Relaxed structures from a DFT study of Ti at the coincidence interface of Mo(110) with β-Si3N4(0001)

They can include metastable forms and reference structures, such as a clean host or a free molecule. Learned potentials proposed many of the starting structures, and made any amorphous part.

A periodic cell (Mo89N64Si48Ti), relaxed in r2SCAN with the first 43 atoms held:
202
Lattice="0 7.7175 0 -13.6428 0 0 -1.589 -1.1952 25.0863" pbc="T T T"
Mo -8.42 0.877 0.298
Mo -11.044 1.123 0.42
Mo -5.679 1.087 0.377
Mo -12.134 3.573 0.398
Mo -6.43 3.648 0.365
Mo -1.152 3.65 0.389
Mo -9.145 3.692 0.401
Mo -12.894 6.326 0.419
Mo -1.97 6.362 0.403
Mo -0.095 1.065 0.539
Mo -3.803 3.901 0.468
Mo -4.747 6.328 0.488
Mo -2.956 1.171 0.599
Mo -10.226 6.048 0.669
Mo -7.429 6.262 0.733
N -11.529 1.501 22.033
N -2.222 1.028 22.066
N -6.637 1.457 22.091
Si -14.833 2.458 22.116
N -9.056 4.964 22.099
N -4.761 5.199 22.065
N -13.46 5.405 22.12
Si -10.848 -0.092 22.189
Si -8.401 1.648 22.213
Si -4.013 3.615 22.18
N -2.261 3.849 22.215
Si -1.586 5.47 22.223
Si -7.99 6.339 22.232
N -9.079 0.025 22.329
N -4.514 -0.034 23.431
Si -12.052 2.371 23.426
N -13.751 2.521 23.428
Si -2.784 0.249 23.51
Si -5.623 1.343 23.496
Si -12.49 5.491 23.542
Si -5.175 6.053 23.508
N -11.491 -0.788 23.635
N -8.998 2.539 23.582
N -4.45 2.666 23.573
N -11.335 4.028 23.596
Si -9.538 4.213 23.588
N -6.906 6.341 23.62
N -2.11 6.243 23.74
Mo -10.158 2.352 2.576
Mo -7.416 2.395 2.599
Mo -0.174 4.97 2.601
Mo -11.986 7.511 2.642
Mo -6.505 -0.112 2.72
Mo -12.908 2.388 2.699
Mo -4.708 2.433 2.675
Mo -1.978 2.441 2.656
Mo -11.084 4.905 2.683
Mo -8.315 4.919 2.745
Mo -5.6 4.961 2.723
Mo -2.889 5.006 2.679
Mo -9.253 7.541 2.684
Mo -1.077 7.532 2.67
Mo -3.814 7.55 2.679
Mo -13.812 1.108 4.887
Mo -11.079 1.089 4.895
Mo -8.362 1.101 4.884
Mo -5.616 1.113 4.885
Mo -2.888 1.111 4.911
Mo -11.997 3.656 4.888
Mo -9.26 3.653 4.888
Mo -6.52 3.668 4.915
Mo -3.787 3.685 4.91
Mo -1.076 3.691 4.906
Mo -12.902 6.242 4.888
Mo -10.179 6.241 4.897
Mo -7.441 6.247 4.918
Mo -4.715 6.248 4.916
Mo -1.98 6.254 4.908
Mo -12 -0.189 7.117
Mo -9.261 -0.186 7.113
Mo -6.526 -0.184 7.141
Mo -3.802 -0.178 7.134
Mo -1.087 -0.185 7.139
Mo -12.906 2.388 7.119
Mo -10.174 2.378 7.106
Mo -7.431 2.394 7.117
Mo -4.697 2.398 7.135
Mo -1.988 2.396 7.134
Mo -13.811 4.954 7.14
Mo -11.093 4.951 7.121
Mo -8.36 4.956 7.117
Mo -5.608 4.965 7.137
Mo -2.897 4.973 7.148
Mo -5.641 1.041 9.316
Mo -11.093 1.114 9.325
Mo -8.348 1.101 9.319
Mo -9.263 3.663 9.33
Mo -6.544 3.674 9.302
Mo -10.179 6.211 9.348
Mo -7.436 6.219 9.346
Mo -12.91 6.251 9.338
Mo -2.913 1.081 9.379
Mo -13.833 1.157 9.353
Mo -11.969 3.651 9.374
Mo -3.801 3.679 9.394
Mo -1.087 3.691 9.372
Mo -4.739 6.23 9.436
Mo -2.01 6.272 9.389
Mo -9.213 -0.169 11.405
Mo -4.797 2.382 11.4
Mo -12.035 -0.158 11.479
Mo -7.437 2.402 11.48
Mo -13.633 4.959 11.499
Mo -1.09 -0.173 11.566
Mo -6.517 -0.104 11.624
Mo -10.208 2.334 11.585
Mo -12.909 2.352 11.584
Mo -8.33 4.836 11.552
Mo -11.011 5.01 11.569
Mo -5.671 5.01 11.645
Mo -2.023 2.291 11.674
Ti -2.816 5.005 11.663
Mo -3.823 -0.049 11.755
N -2.391 0.724 13.129
N -2.386 3.728 13.317
N -6.77 1.331 13.437
N -11.553 1.414 13.351
Si -4.114 3.564 13.505
N -9.104 4.968 13.528
N -4.677 5.226 13.49
Si -10.899 -0.298 13.576
Si -8.518 1.587 13.575
Si -14.35 3.394 13.588
Si -8.007 6.332 13.575
Si -1.04 6.327 13.563
N -9.166 -0.046 13.662
N -13.594 5.004 13.804
N -4.59 0.025 14.728
Si -2.837 0.273 14.797
Si -5.694 1.408 14.832
Si -12.046 2.224 14.849
N -11.331 3.833 14.859
Si -9.585 4.062 14.905
Si -5.252 6.111 14.861
N -13.791 2.488 14.961
N -8.893 2.466 15.012
N -4.615 2.789 14.966
Si -12.389 5.191 15.039
N -7.005 6.275 14.993
N -1.969 6.476 14.99
N -11.432 6.649 15.033
N -2.328 1.102 16.282
N -11.599 1.394 16.334
N -6.618 1.43 16.343
Si -1.223 2.469 16.325
N -2.269 3.896 16.271
N -4.762 5.291 16.339
Si -10.85 -0.196 16.429
N -9.092 -0.01 16.407
Si -8.374 1.603 16.419
Si -4.038 3.682 16.353
N -9.1 4.894 16.379
Si -1.532 5.498 16.374
Si -8.033 6.293 16.412
N -13.414 5.291 16.452
N -4.559 0.021 17.74
Si -2.802 0.221 17.742
Si -5.607 1.438 17.771
Si -12.11 2.268 17.761
N -13.881 2.415 17.775
N -8.859 2.469 17.848
N -4.545 2.85 17.799
N -11.382 3.877 17.801
Si -9.616 4.063 17.819
Si -5.274 6.126 17.785
N -7.04 6.284 17.845
N -2.038 6.344 17.813
Si -12.425 5.298 17.871
N -11.36 6.705 17.875
N -2.284 1.036 19.202
N -11.602 1.44 19.211
N -6.593 1.466 19.226
Si -1.225 2.45 19.217
N -2.269 3.872 19.234
N -4.788 5.268 19.225
Si -10.837 -0.15 19.296
N -9.077 0.024 19.323
Si -8.358 1.633 19.292
Si -4.029 3.675 19.251
N -9.096 4.909 19.255
N -13.43 5.347 19.29
Si -1.56 5.486 19.275
Si -8.032 6.318 19.297
Si -2.798 0.193 20.647
Si -12.101 2.322 20.625
N -13.866 2.451 20.641
N -11.357 -0.964 20.748
N -4.559 0.005 20.677
Si -5.605 1.429 20.664
N -8.86 2.483 20.728
N -4.52 2.815 20.689
N -11.38 3.932 20.715
Si -9.603 4.088 20.705
Si -12.426 5.352 20.712
Si -5.277 6.107 20.671
N -7.035 6.311 20.732
N -2.073 6.307 20.73

A slab (Mo90N64Si48Ti), relaxed in r2SCAN with the first 43 atoms held:
203
Lattice="0 7.7175 0 -13.6428 0 0 0 0 36.51" pbc="T T F"
N -2.222 1.028 15.489
N -11.529 1.501 15.456
N -6.637 1.457 15.515
Si -1.19 2.458 15.539
N -9.056 4.964 15.523
N -4.761 5.199 15.489
N -13.46 5.405 15.544
Si -8.401 1.648 15.637
Si -4.013 3.615 15.604
N -2.261 3.849 15.639
Si -1.586 5.47 15.646
Si -10.848 7.625 15.613
Si -7.99 6.339 15.655
N -9.079 0.025 15.752
Si -12.052 2.371 16.849
Si -2.784 0.249 16.934
Si -5.623 1.343 16.92
N -0.108 2.521 16.851
Si -5.175 6.053 16.932
N -4.514 7.683 16.855
N -8.998 2.539 17.006
N -4.45 2.666 16.996
N -11.335 4.028 17.02
Si -9.538 4.213 17.011
Si -12.49 5.491 16.966
N -6.906 6.341 17.044
N -11.491 6.929 17.059
N -2.11 6.243 17.164
Mo -10.009 7.399 18.808
Mo -0.08 2.378 18.908
Mo -10.734 2.497 18.911
Mo -8.019 2.453 18.875
Mo -2.741 2.455 18.899
Mo -0.84 5.131 18.929
Mo -3.559 5.167 18.913
Mo -12.633 7.645 18.93
Mo -7.268 7.608 18.887
Mo -5.392 2.706 18.978
Mo -6.336 5.132 18.998
Mo -1.684 7.586 19.049
Mo -4.545 7.692 19.109
Mo -11.815 4.852 19.179
Mo -9.018 5.067 19.243
Ti -7.206 3.998 6.382
N -2.472 3.864 6.543
N -9.04 0.079 6.722
N -1.896 0.258 6.809
Si -8.355 1.793 6.823
Si -7.947 6.372 6.827
N -11.579 1.415 6.89
N -6.639 1.967 6.998
N -5.246 4.877 6.984
N -8.783 4.839 7.071
N -0.107 5.236 7.128
Si -10.682 0.107 7.165
Si -3.995 3.787 7.151
Si -1.335 6.479 7.189
Si -1.029 3.755 7.294
N -4.631 7.698 8.13
Si -12.088 2.287 8.215
N -11.393 3.926 8.207
Si -2.878 0.141 8.264
Si -5.636 1.454 8.274
N -0.224 2.642 8.302
Si -9.624 4.055 8.344
Si -5.386 6.078 8.258
N -11.337 6.698 8.329
N -8.982 2.439 8.403
N -4.37 2.697 8.415
Si -12.421 5.311 8.36
N -7.073 6.472 8.408
N -2.254 6.23 8.592
N -2.28 0.999 9.72
N -11.692 1.436 9.743
Si -1.234 2.393 9.744
N -9.144 0.035 9.789
N -6.605 1.485 9.775
Si -8.381 1.636 9.796
Si -4.03 3.657 9.83
N -2.246 3.832 9.75
N -9.129 4.913 9.805
N -4.847 5.229 9.755
N -13.41 5.379 9.83
Si -8.082 6.341 9.799
Si -10.892 7.58 9.826
Si -1.553 5.443 9.908
Si -2.808 0.181 11.188
Si -5.617 1.419 11.203
Si -12.127 2.288 11.185
N -0.251 2.414 11.191
N -11.395 3.894 11.217
Si -9.623 4.074 11.24
Si -5.315 6.106 11.194
N -7.077 6.306 11.25
N -4.568 7.712 11.166
N -8.864 2.482 11.258
N -4.529 2.817 11.255
Si -12.426 5.319 11.265
N -2.057 6.304 11.315
N -11.38 6.734 11.266
N -2.285 1.021 12.633
N -11.607 1.452 12.629
Si -1.235 2.438 12.641
N -4.819 5.252 12.644
N -9.089 0.033 12.732
N -6.6 1.462 12.656
Si -8.365 1.641 12.7
Si -4.038 3.669 12.693
N -2.275 3.86 12.685
N -9.109 4.916 12.681
N -13.426 5.343 12.704
Si -1.556 5.466 12.746
Si -8.046 6.325 12.709
Si -10.845 7.58 12.703
Si -12.101 2.324 14.047
Si -2.804 0.189 14.078
Si -5.61 1.423 14.089
N -0.225 2.448 14.062
N -8.861 2.484 14.149
N -4.524 2.808 14.125
N -11.381 3.933 14.143
Si -9.603 4.087 14.127
Si -12.422 5.353 14.129
Si -5.288 6.102 14.09
N -4.563 7.716 14.102
N -7.044 6.315 14.151
N -2.077 6.304 14.176
N -11.361 6.761 14.161
Mo -11.741 1.158 21.085
Mo -9.004 1.202 21.11
Mo -1.758 3.776 21.105
Mo -13.568 6.318 21.148
Mo -6.294 1.241 21.184
Mo -3.562 1.245 21.162
Mo -0.847 1.193 21.208
Mo -12.668 3.71 21.194
Mo -7.189 3.77 21.232
Mo -4.474 3.814 21.184
Mo -10.841 6.347 21.191
Mo -2.661 6.339 21.179
Mo -8.093 6.414 21.231
Mo -5.403 6.361 21.187
Mo -9.902 3.726 21.252
Mo -13.572 2.465 23.394
Mo -10.839 2.469 23.404
Mo -8.106 2.48 23.422
Mo -5.372 2.493 23.407
Mo -2.655 2.499 23.402
Mo -11.758 5.055 23.41
Mo -9.028 5.064 23.431
Mo -6.298 5.059 23.419
Mo -3.564 5.067 23.401
Mo -0.835 5.051 23.394
Mo -12.654 7.619 23.407
Mo -9.943 7.637 23.399
Mo -7.205 7.643 23.4
Mo -4.472 7.64 23.413
Mo -1.747 7.632 23.392
Mo -11.753 1.196 25.629
Mo -9.022 1.201 25.642
Mo -6.293 1.206 25.641
Mo -3.561 1.204 25.63
Mo -0.835 1.201 25.624
Mo -12.66 3.77 25.632
Mo -9.934 3.771 25.634
Mo -7.201 3.775 25.643
Mo -4.472 3.778 25.641
Mo -1.744 3.772 25.627
Mo -13.573 6.344 25.63
Mo -10.842 6.347 25.643
Mo -2.652 6.346 25.633
Mo -8.115 6.351 25.645
Mo -5.382 6.355 25.639
Mo -13.57 2.486 27.871
Mo -10.843 2.49 27.879
Mo -8.115 2.488 27.88
Mo -5.38 2.487 27.879
Mo -2.652 2.486 27.873
Mo -11.753 5.059 27.874
Mo -9.022 5.063 27.883
Mo -6.293 5.06 27.88
Mo -3.563 5.059 27.875
Mo -0.835 5.059 27.875
Mo -12.662 7.633 27.875
Mo -9.936 7.633 27.878
Mo -7.203 7.635 27.881
Mo -4.474 7.631 27.877
Mo -1.747 7.632 27.874
Mo -11.755 1.203 30.004
Mo -9.025 1.204 30.006
Mo -6.292 1.2 30.003
Mo -3.561 1.203 30.005
Mo -0.836 1.203 30.004
Mo -12.66 3.775 30.005
Mo -9.936 3.773 30.005
Mo -7.201 3.776 30.004
Mo -4.469 3.775 30.003
Mo -1.741 3.775 29.999
Mo -13.571 6.346 30.002
Mo -10.843 6.349 30.007
Mo -8.116 6.345 30.005
Mo -5.382 6.348 30.004
Mo -2.654 6.349 30.001

A slab (Mo90N64Si48Ti), relaxed in r2SCAN with the first 43 atoms held:
203
Lattice="0 7.7175 0 -13.6428 0 0 0 0 36.51" pbc="T T F"
N -2.222 1.028 15.489
N -11.529 1.501 15.456
N -6.637 1.457 15.515
Si -1.19 2.458 15.539
N -9.056 4.964 15.523
N -4.761 5.199 15.489
N -13.46 5.405 15.544
Si -8.401 1.648 15.637
Si -4.013 3.615 15.604
N -2.261 3.849 15.639
Si -1.586 5.47 15.646
Si -10.848 7.625 15.613
Si -7.99 6.339 15.655
N -9.079 0.025 15.752
Si -12.052 2.371 16.849
Si -2.784 0.249 16.934
Si -5.623 1.343 16.92
N -0.108 2.521 16.851
Si -5.175 6.053 16.932
N -4.514 7.683 16.855
N -8.998 2.539 17.006
N -4.45 2.666 16.996
N -11.335 4.028 17.02
Si -9.538 4.213 17.011
Si -12.49 5.491 16.966
N -6.906 6.341 17.044
N -11.491 6.929 17.059
N -2.11 6.243 17.164
Mo -10.009 7.399 18.808
Mo -0.08 2.378 18.908
Mo -10.734 2.497 18.911
Mo -8.019 2.453 18.875
Mo -2.741 2.455 18.899
Mo -0.84 5.131 18.929
Mo -3.559 5.167 18.913
Mo -12.633 7.645 18.93
Mo -7.268 7.608 18.887
Mo -5.392 2.706 18.978
Mo -6.336 5.132 18.998
Mo -1.684 7.586 19.049
Mo -4.545 7.692 19.109
Mo -11.815 4.852 19.179
Mo -9.018 5.067 19.243
Ti -3.804 7.339 6.141
Si -4.178 3.763 6.675
N -2.392 4.043 6.723
N -9.126 7.696 6.701
N -2.67 0.796 6.801
Si -1.847 5.781 6.844
N -6.663 1.343 6.893
N -11.567 1.41 6.891
N -9.171 4.893 6.895
N -4.621 5.513 6.873
Si -10.817 0.016 7.139
Si -8.247 1.425 7.145
N -0.098 5.056 7.109
Si -8.308 6.217 7.157
Si -0.927 3.584 7.308
N -4.635 0.051 8.239
Si -5.652 1.534 8.246
Si -12.089 2.232 8.263
N -4.608 2.931 8.277
N -11.421 3.859 8.266
Si -9.66 4.043 8.263
Si -12.488 5.246 8.332
Si -5.314 6.135 8.295
N -11.397 6.658 8.337
Si -2.836 0.268 8.405
N -8.938 2.412 8.354
N -0.226 2.468 8.355
N -7.098 6.287 8.358
N -2.061 6.438 8.477
Si -4.063 3.72 9.714
N -2.257 3.906 9.689
N -9.123 7.706 9.741
N -2.329 1.104 9.826
N -11.658 1.398 9.769
N -6.615 1.499 9.769
Si -8.372 1.614 9.831
Si -1.252 2.464 9.802
N -9.129 4.851 9.777
N -13.412 5.347 9.832
N -4.829 5.309 9.764
Si -1.536 5.527 9.828
Si -8.08 6.262 9.837
Si -10.9 7.533 9.828
N -4.579 0.032 11.188
Si -2.823 0.212 11.246
Si -5.61 1.47 11.196
Si -12.124 2.27 11.201
N -0.245 2.436 11.215
N -4.54 2.872 11.188
N -11.399 3.873 11.222
Si -9.641 4.053 11.235
Si -5.298 6.137 11.214
N -7.072 6.292 11.247
N -8.888 2.455 11.252
Si -12.434 5.296 11.262
N -2.05 6.343 11.278
N -11.364 6.701 11.268
N -11.612 1.435 12.636
N -6.601 1.482 12.646
N -4.808 5.272 12.643
N -9.087 0.023 12.714
N -2.288 1.042 12.668
Si -8.364 1.633 12.709
Si -1.235 2.457 12.662
Si -4.038 3.682 12.659
N -2.275 3.874 12.659
N -9.105 4.9 12.666
N -13.428 5.347 12.697
Si -1.559 5.482 12.717
Si -8.048 6.313 12.716
Si -10.847 7.566 12.708
N -4.567 0.005 14.103
Si -2.806 0.189 14.097
Si -5.609 1.435 14.089
Si -12.101 2.322 14.055
N -8.866 2.48 14.143
N -0.221 2.457 14.067
N -4.524 2.821 14.1
N -11.382 3.931 14.133
Si -9.606 4.087 14.131
Si -12.429 5.351 14.132
Si -5.283 6.106 14.099
N -7.044 6.312 14.143
N -2.076 6.305 14.161
N -11.357 6.752 14.159
Mo -11.741 1.158 21.086
Mo -9.004 1.203 21.109
Mo -1.758 3.777 21.105
Mo -13.568 6.318 21.148
Mo -6.293 1.242 21.184
Mo -3.562 1.246 21.162
Mo -0.847 1.193 21.207
Mo -12.668 3.71 21.193
Mo -7.19 3.771 21.231
Mo -4.474 3.814 21.183
Mo -10.84 6.348 21.189
Mo -2.662 6.339 21.179
Mo -8.093 6.415 21.231
Mo -5.404 6.362 21.187
Mo -9.903 3.727 21.253
Mo -13.573 2.466 23.394
Mo -10.839 2.47 23.404
Mo -8.106 2.481 23.422
Mo -5.372 2.494 23.407
Mo -2.655 2.499 23.402
Mo -11.758 5.056 23.41
Mo -9.028 5.065 23.43
Mo -6.298 5.06 23.419
Mo -3.564 5.068 23.401
Mo -0.835 5.052 23.394
Mo -12.654 7.619 23.406
Mo -9.943 7.638 23.399
Mo -7.205 7.644 23.4
Mo -4.472 7.641 23.413
Mo -1.747 7.633 23.392
Mo -11.753 1.197 25.629
Mo -9.022 1.202 25.642
Mo -6.293 1.207 25.641
Mo -3.561 1.205 25.629
Mo -0.835 1.202 25.624
Mo -12.66 3.771 25.631
Mo -9.934 3.771 25.634
Mo -7.201 3.776 25.643
Mo -4.472 3.779 25.641
Mo -1.744 3.773 25.627
Mo -13.573 6.345 25.63
Mo -10.842 6.347 25.643
Mo -2.652 6.347 25.633
Mo -8.115 6.351 25.645
Mo -5.382 6.355 25.639
Mo -13.57 2.487 27.87
Mo -10.843 2.49 27.879
Mo -8.115 2.489 27.879
Mo -5.38 2.487 27.878
Mo -2.652 2.487 27.873
Mo -11.753 5.059 27.873
Mo -9.022 5.064 27.882
Mo -6.293 5.061 27.88
Mo -3.563 5.06 27.875
Mo -0.835 5.06 27.875
Mo -12.662 7.634 27.875
Mo -9.936 7.633 27.878
Mo -7.203 7.636 27.881
Mo -4.474 7.632 27.877
Mo -1.747 7.633 27.874
Mo -11.755 1.203 30.003
Mo -9.025 1.205 30.005
Mo -6.292 1.201 30.003
Mo -3.561 1.204 30.005
Mo -0.836 1.204 30.003
Mo -12.66 3.776 30.005
Mo -9.936 3.774 30.005
Mo -7.201 3.776 30.004
Mo -4.469 3.776 30.003
Mo -1.741 3.776 29.999
Mo -13.571 6.347 30.002
Mo -10.843 6.35 30.007
Mo -8.116 6.346 30.005
Mo -5.382 6.348 30.004
Mo -2.654 6.349 30.001

A slab (Mo89N64Si48Ti), relaxed in r2SCAN with the first 43 atoms held:
202
Lattice="0 7.7175 0 -13.6428 0 0 0 0 36.51" pbc="T T F"
N -2.222 1.028 15.489
N -11.529 1.501 15.456
N -6.637 1.457 15.515
Si -1.19 2.458 15.539
N -9.056 4.964 15.523
N -4.761 5.199 15.489
N -13.46 5.405 15.544
Si -8.401 1.648 15.637
Si -4.013 3.615 15.604
N -2.261 3.849 15.639
Si -1.586 5.47 15.646
Si -10.848 7.625 15.613
Si -7.99 6.339 15.655
N -9.079 0.025 15.752
Si -12.052 2.371 16.849
Si -2.784 0.249 16.934
Si -5.623 1.343 16.92
N -0.108 2.521 16.851
Si -5.175 6.053 16.932
N -4.514 7.683 16.855
N -8.998 2.539 17.006
N -4.45 2.666 16.996
N -11.335 4.028 17.02
Si -9.538 4.213 17.011
Si -12.49 5.491 16.966
N -6.906 6.341 17.044
N -11.491 6.929 17.059
N -2.11 6.243 17.164
Mo -10.009 7.399 18.808
Mo -0.08 2.378 18.908
Mo -10.734 2.497 18.911
Mo -8.019 2.453 18.875
Mo -2.741 2.455 18.899
Mo -0.84 5.131 18.929
Mo -3.559 5.167 18.913
Mo -12.633 7.645 18.93
Mo -7.268 7.608 18.887
Mo -5.392 2.706 18.978
Mo -6.336 5.132 18.998
Mo -1.684 7.586 19.049
Mo -4.545 7.692 19.109
Mo -11.815 4.852 19.179
Mo -9.018 5.067 19.243
N -2.41 3.796 6.497
N -9.098 0.029 6.712
N -1.874 0.228 6.807
N -11.558 1.437 6.895
N -6.64 1.445 6.903
N -9.15 4.947 6.907
N -4.887 5.223 6.892
Si -10.786 0.058 7.145
Si -8.218 1.483 7.145
Si -3.953 3.922 7.078
N -0.085 5.213 7.129
Si -8.269 6.264 7.15
Si -1.35 6.43 7.173
Si -0.992 3.717 7.252
N -4.593 0.026 8.236
Si -5.609 1.452 8.236
Si -12.099 2.283 8.239
Si -5.3 6.111 8.23
Si -2.848 0.13 8.268
N -0.217 2.624 8.312
N -4.47 2.808 8.322
N -11.4 3.899 8.256
Si -9.632 4.082 8.262
N -11.386 6.698 8.35
N -8.932 2.447 8.363
Si -12.441 5.278 8.379
N -7.088 6.366 8.372
N -2.232 6.223 8.601
N -2.277 1.004 9.722
Si -1.247 2.4 9.744
N -2.271 3.824 9.748
N -9.125 0.025 9.76
N -11.676 1.431 9.753
N -6.596 1.494 9.769
Si -8.353 1.641 9.827
Si -4.068 3.679 9.781
N -9.121 4.884 9.785
N -4.857 5.258 9.765
N -13.419 5.353 9.848
Si -8.071 6.301 9.832
Si -10.896 7.574 9.832
Si -1.565 5.426 9.913
N -4.567 0.004 11.194
Si -2.807 0.184 11.187
Si -5.607 1.429 11.198
Si -12.131 2.286 11.191
N -0.251 2.417 11.191
N -4.537 2.831 11.228
N -11.396 3.889 11.229
Si -9.633 4.071 11.231
Si -5.298 6.114 11.199
N -8.873 2.476 11.256
Si -12.431 5.311 11.272
N -7.071 6.307 11.255
N -2.059 6.304 11.317
N -11.371 6.725 11.268
N -2.283 1.023 12.634
N -11.609 1.448 12.632
Si -1.235 2.44 12.641
N -4.817 5.254 12.648
N -9.089 0.032 12.725
N -6.601 1.466 12.653
Si -8.361 1.639 12.706
Si -4.037 3.67 12.676
N -2.274 3.861 12.685
N -9.107 4.912 12.673
N -13.426 5.346 12.71
Si -1.559 5.468 12.746
Si -8.046 6.323 12.715
Si -10.847 7.578 12.706
Si -12.103 2.324 14.049
N -4.564 0 14.108
Si -2.804 0.191 14.077
Si -5.608 1.426 14.087
N -0.224 2.45 14.062
N -8.862 2.483 14.147
N -4.523 2.81 14.117
N -11.38 3.932 14.144
Si -9.604 4.088 14.126
Si -12.423 5.352 14.132
Si -5.284 6.102 14.091
N -7.044 6.314 14.15
N -2.078 6.306 14.178
N -11.358 6.758 14.162
Mo -11.744 1.156 21.085
Mo -9.004 1.201 21.111
Mo -1.76 3.775 21.107
Mo -13.571 6.316 21.148
Mo -6.295 1.24 21.183
Mo -3.563 1.244 21.163
Mo -0.849 1.193 21.207
Mo -12.67 3.708 21.19
Mo -7.19 3.77 21.232
Mo -4.474 3.812 21.182
Mo -10.841 6.346 21.189
Mo -2.663 6.339 21.177
Mo -8.094 6.414 21.229
Mo -5.404 6.359 21.187
Mo -9.904 3.724 21.251
Mo -13.577 2.464 23.395
Mo -10.841 2.468 23.401
Mo -8.109 2.476 23.418
Mo -5.374 2.49 23.409
Mo -2.659 2.496 23.405
Mo -11.761 5.053 23.408
Mo -9.03 5.062 23.428
Mo -6.302 5.055 23.416
Mo -3.567 5.064 23.406
Mo -0.836 5.05 23.389
Mo -12.655 7.618 23.403
Mo -9.945 7.633 23.396
Mo -7.204 7.64 23.402
Mo -4.474 7.638 23.416
Mo -1.75 7.63 23.393
Mo -11.757 1.191 25.624
Mo -9.025 1.198 25.638
Mo -6.297 1.205 25.639
Mo -3.564 1.2 25.628
Mo -0.838 1.194 25.622
Mo -12.664 3.764 25.628
Mo -9.938 3.767 25.63
Mo -7.199 3.775 25.645
Mo -4.478 3.777 25.64
Mo -1.75 3.763 25.633
Mo -13.581 6.337 25.631
Mo -10.844 6.342 25.639
Mo -8.117 6.349 25.642
Mo -2.652 6.34 25.631
Mo -5.382 6.357 25.645
Mo -13.573 2.484 27.866
Mo -10.847 2.485 27.873
Mo -8.12 2.485 27.868
Mo -5.372 2.473 27.893
Mo -2.655 2.487 27.863
Mo -11.759 5.057 27.869
Mo -9.025 5.056 27.878
Mo -6.302 5.051 27.872
Mo -3.567 5.054 27.87
Mo -0.834 5.059 27.865
Mo -12.666 7.628 27.863
Mo -9.941 7.629 27.872
Mo -7.209 7.628 27.877
Mo -4.479 7.62 27.868
Mo -1.763 7.637 27.888
Mo -11.763 1.202 29.995
Mo -9.027 1.194 29.997
Mo -6.339 1.195 29.999
Mo -0.799 1.198 29.999
Mo -12.666 3.788 29.999
Mo -9.94 3.758 29.994
Mo -7.211 3.771 30.005
Mo -4.5 3.799 29.999
Mo -1.761 3.758 29.986
Mo -13.572 6.339 30.004
Mo -8.119 6.321 29.998
Mo -2.633 6.312 29.998
Mo -10.848 6.353 29.996
Mo -5.371 6.354 29.99
Ti -3.565 1.198 30.108
